Relaxed crystal structures

SrNiSi3 (I4mm), relaxed in PBEsol:
{"group": "I4mm", "cell": {"a": 4.15, "c": 9.678}, "sites": [["Sr", "2a", 0, 0, 0], ["Ni", "2a", 0, 0, 0.354], ["Si", "2a", 0, 0, 0.5943], ["Si", "4b", 0, 0.5, 0.2487]]}
